Relaxed crystal structures

VSbO4 (Cmmm), relaxed in r2SCAN+U:
{"group": "Cmmm", "cell": {"a": 6.585, "b": 6.455, "c": 3.114}, "sites": [["V", "2a", 0, 0, 0], ["Sb", "2c", 0.5, 0, 0.5], ["O", "4g", 0.3043, 0, 0], ["O", "4j", 0, 0.1987, 0.5]]}

Mg2VO3 (C2/m), relaxed in r2SCAN+U:
{"group": "C2/m", "cell": {"a": 15.618, "b": 2.975, "c": 5.232, "beta": 109.27}, "sites": [["V", "4i", 0.1673, 0, -0.0001], ["Mg", "2b", 0, 0.5, 0], ["Mg", "2c", 0, 0, 0.5], ["Mg", "4i", 0.3345, 0, 0.5031], ["O", "4i", 0.2476, 0, 0.7349], ["O", "4i", 0.0818, 0, 0.251], ["O", "4i", 0.4193, 0, 0.2588]]}

CsMnO2 (C2/c), relaxed in r2SCAN+U:
{"group": "C2/c", "cell": {"a": 7.234, "b": 9.956, "c": 5.567, "beta": 109.02}, "sites": [["Cs", "4e", 0, 0.3523, 0.25], ["Mn", "4a", 0, 1, 0.5], ["O", "8f", 0.184, 0.0171, 0.3281]]}

Mg2VO3 (C2/m), relaxed in r2SCAN+U:
{"group": "C2/m", "cell": {"a": 13.133, "b": 2.976, "c": 6.041, "beta": 103.62}, "sites": [["V", "4i", 0.1673, 0, 0.8344], ["Mg", "4i", 0.1664, 0, 0.3349], ["Mg", "2b", 0, 0.5, 0], ["Mg", "2d", 0, 0.5, 0.5], ["O", "4i", 0.3366, 0, 0.9079], ["O", "4i", 0.3332, 0, 0.4245], ["O", "4i", 0.9985, 0, 0.7486]]}

Al2VO4 (Cmmm), relaxed in r2SCAN+U:
{"group": "Cmmm", "cell": {"a": 7.512, "b": 5.86, "c": 2.934}, "sites": [["V", "2a", 0, 0, 0], ["Al", "4f", 0.25, 0.25, 0.5], ["O", "4g", 0.2652, 0, 0], ["O", "4j", 0, 0.2415, 0.5]]}
